Relaxed surfaces of SiPdPt (I-4m2)

Miller indices refer to the conventional cell with roughly a = 3.9 Å, c = 5.9 Å. A slab's termination, or an adsorbate's site, needn't be the most stable one. Unless it was free, the lattice is the bulk crystal's, which may come from another functional.

A (101) slab (5 Pd, 5 Pt and 5 Si atoms), relaxed in r2SCAN with the first 5 atoms held:
15
Lattice="3.9601 0 0 -1.9801 3.5416 0 0 0 29.0552" pbc="T T F"
Pd 0 0.331 12.065
Pt 0 2.765 13.707
Si 0 0.441 14.528
Pd 1.98 1.658 15.348
Pt 0 0.551 16.99
Pt 0 0.301 7.38
Si 1.98 1.494 7.91
Pd 0 2.659 8.822
Pt 1.98 1.474 10.429
Si 0 2.672 11.248
Si 1.98 1.758 17.805
Pd 0 2.966 18.623
Pt 1.98 1.795 20.258
Si 0 2.973 21.084
Pd 0 0.615 21.747

A (112) slab (8 Pd, 8 Pt and 8 Si atoms), relaxed in r2SCAN:
24
Lattice="4.0575 0 0 0 5.6005 0 0 0 28.4653" pbc="T T F"
Pd 2.366 1.421 7.2
Si 0.337 5.582 7.167
Pt 2.365 4.31 7.306
Pt 0.337 1.393 9.19
Si 2.365 2.788 9.156
Pd 0.337 4.17 9.234
Pd 2.365 1.395 11.203
Pt 2.365 4.188 11.219
Si 0.337 5.592 11.193
Pt 0.337 1.389 13.224
Si 2.365 2.789 13.227
Pd 0.337 4.187 13.231
Pd 2.365 1.387 15.234
Pt 2.365 4.189 15.241
Si 0.337 5.59 15.239
Pt 0.337 1.388 17.247
Si 2.366 2.792 17.272
Pd 0.337 4.195 17.262
Pd 2.365 1.37 19.231
Pt 2.365 4.193 19.276
Si 0.337 5.588 19.309
Pt 0.337 1.51 21.159
Si 2.365 2.781 21.299
Pd 0.337 4.222 21.265

A (110) slab (12 Pd, 12 Pt and 12 Si atoms), relaxed in r2SCAN:
36
Lattice="5.6005 0 0 0 5.8726 0 0 0 31.0815" pbc="T T F"
Si 0 0 7.42
Pd 1.464 1.531 8.458
Pd 4.137 4.342 8.458
Pt 4.212 1.45 8.55
Pt 1.389 4.423 8.55
Si 0 2.936 9.839
Si 2.8 0 9.863
Pt 1.401 1.472 11.306
Pd 4.201 1.475 11.342
Pd 1.4 4.397 11.342
Pt 4.2 4.4 11.306
Si 0 0 12.713
Si 2.8 2.936 12.72
Pd 1.4 1.466 14.132
Pt 4.203 1.466 14.141
Pt 1.398 4.406 14.141
Pd 4.2 4.407 14.132
Si 2.8 0 15.542
Si 0 2.936 15.539
Pt 1.402 1.47 16.941
Pd 4.201 1.47 16.949
Pd 1.4 4.402 16.949
Pt 4.198 4.403 16.941
Si 0 0 18.361
Si 2.8 2.936 18.369
Pd 1.401 1.461 19.74
Pd 4.2 4.412 19.74
Pt 4.201 1.464 19.776
Pt 1.4 4.409 19.776
Si 2.8 0 21.242
Si 0 2.936 21.218
Pt 1.412 1.487 22.531
Pt 4.189 4.386 22.531
Pd 4.264 1.405 22.624
Pd 1.337 4.467 22.624
Si 2.8 2.936 23.661

A (001) slab (10 Pd, 10 Pt and 10 Si atoms), relaxed in r2SCAN:
30
Lattice="5.6005 0 0 0 5.6005 0 0 0 28.9616" pbc="T T F"
Si 0 0 7.458
Pd 1.462 1.461 8.605
Pd 4.139 4.14 8.605
Pt 4.215 1.386 8.7
Pt 1.385 4.215 8.7
Si 2.8 0 10.044
Si 0 2.8 10.045
Pt 1.401 1.4 11.55
Pd 4.2 1.4 11.578
Pd 1.4 4.2 11.578
Pt 4.2 4.201 11.55
Si 0 0 13.016
Si 2.8 2.8 13.012
Pd 1.4 1.4 14.481
Pt 4.198 1.4 14.481
Pt 1.402 4.2 14.481
Pd 4.201 4.2 14.481
Si 2.8 0 15.95
Si 0 2.8 15.946
Pt 1.401 1.4 17.411
Pd 4.2 1.4 17.384
Pd 1.4 4.201 17.384
Pt 4.2 4.2 17.411
Si 0 0 18.917
Si 2.8 2.8 18.918
Pt 4.215 1.414 20.261
Pt 1.385 4.186 20.261
Pd 1.462 1.339 20.357
Pd 4.139 4.261 20.357
Si 0 2.8 21.503

A (213) slab (10 Pd, 10 Pt and 10 Si atoms), relaxed in r2SCAN with the first 12 atoms held:
30
Lattice="4.0575 0 0 1.9326 8.6417 0 0 0 26.7564" pbc="T T F"
Pt 2.221 8.577 11.08
Si 2.317 1.297 11.408
Pd 4.346 2.658 11.737
Pt 4.346 5.38 12.393
Si 2.317 6.741 12.722
Pd 4.346 8.102 13.05
Pt 2.414 2.182 13.707
Si 4.442 3.544 14.035
Pd 2.414 4.905 14.363
Pt 2.414 7.627 15.02
Si 2.51 0.346 15.348
Pd 0.481 1.707 15.677
Pt 0.262 1.037 7.415
Si 2.286 2.295 7.519
Pd 4.302 3.699 7.853
Pt 4.267 6.391 8.604
Si 2.228 7.672 8.707
Pd 2.304 0.405 9.164
Pt 2.284 3.16 9.806
Si 4.308 4.51 10.095
Pd 2.267 5.862 10.446
Pt 4.488 4.416 16.334
Si 2.446 5.764 16.658
Pd 4.466 7.128 16.909
Pt 2.52 1.248 17.625
Si 4.533 2.601 17.994
Pd 2.488 3.939 18.249
Pt 2.445 6.741 18.823
Si 4.468 7.981 19.225
Pd 0.502 0.722 19.451

A (100) slab (8 Pd, 8 Pt and 8 Si atoms), relaxed in r2SCAN:
24
Lattice="3.9601 0 0 0 5.8726 0 0 0 28.1405" pbc="T T F"
Pd 1.98 1.442 7.125
Si 0 5.862 7.116
Pt 1.98 4.544 7.233
Si 1.98 2.922 9.038
Pt 0 1.467 9.105
Pd 0 4.364 9.153
Pd 1.98 1.469 11.084
Pt 1.98 4.39 11.102
Si 0 5.863 11.082
Pt 0 1.46 13.075
Si 1.98 2.929 13.078
Pd 0 4.397 13.088
Pd 1.98 1.461 15.052
Pt 1.98 4.397 15.066
Si 0 5.866 15.062
Pt 0 1.453 17.039
Si 1.98 2.927 17.059
Pd 0 4.405 17.057
Pd 1.98 1.427 18.987
Pt 1.98 4.403 19.036
Si 0 5.859 19.103
Pt 0 1.607 20.907
Si 1.98 2.926 21.025
Pd 0 4.378 21.016

A (201) slab (11 Pd, 11 Pt and 11 Si atoms), relaxed in r2SCAN with the first 13 atoms held:
33
Lattice="3.9601 0 0 0 12.3949 0 0 0 24.5996" pbc="T T F"
Si 1.98 7.715 10.424
Pt 1.98 2.908 10.893
Pd 0 9.106 10.893
Si 0 4.3 11.362
Pd 1.98 5.691 11.831
Pt 0 11.888 11.831
Si 1.98 0.885 12.3
Pd 0 2.276 12.769
Pt 1.98 8.473 12.769
Si 0 9.864 13.238
Pt 0 5.058 13.707
Pd 1.98 11.256 13.707
Si 1.98 6.449 14.176
Pt 1.98 4.473 7.389
Si 0 5.741 7.61
Pd 1.98 7.139 8.095
Pt 0 0.966 8.291
Si 1.98 2.279 8.455
Pd 0 3.632 9.05
Pt 1.98 9.853 9.154
Si 0 11.186 9.382
Pd 1.98 0.152 9.965
Pt 0 6.375 9.973
Pd 0 7.797 14.601
Pt 1.98 1.628 14.664
Si 0 2.98 15.142
Pd 1.98 4.339 15.528
Pt 0 10.525 15.582
Si 1.98 11.885 16.083
Pd 0 0.82 16.376
Pt 1.98 7.169 16.46
Si 0 8.419 16.997
Pd 1.98 9.772 17.325

A (301) slab (10 Pd, 10 Pt and 10 Si atoms), relaxed in r2SCAN with the first 12 atoms held:
30
Lattice="3.9601 0 0 -1.9801 9.0287 0 0 0 26.5152" pbc="T T F"
Pt 1.98 3.429 11.004
Si 0 4.861 11.326
Pd 1.98 6.294 11.648
Pt 0 0.13 12.292
Si 1.98 1.562 12.614
Pd 0 2.995 12.936
Pt 0 5.859 13.58
Si 1.98 7.292 13.902
Pd 0 8.724 14.224
Pt 1.98 2.56 14.867
Si 0 3.993 15.189
Pd 1.98 5.425 15.511
Pt 1.98 4.64 7.377
Si 0 5.922 7.482
Pd 1.98 7.368 7.789
Pt 0 1.195 8.549
Si 1.98 2.539 8.624
Pd 0 3.934 9.1
Pt -0.001 6.814 9.756
Si 1.979 8.24 10.005
Pd 1.98 0.606 10.357
Pt 1.982 8.248 16.184
Si 1.982 0.618 16.508
Pd 0.001 2.06 16.728
Pt 0.001 4.95 17.444
Si 1.982 6.337 17.818
Pd 0.001 7.721 18.067
Pt 1.981 1.684 18.646
Si 0.001 2.983 19.027
Pd 1.981 4.361 19.252
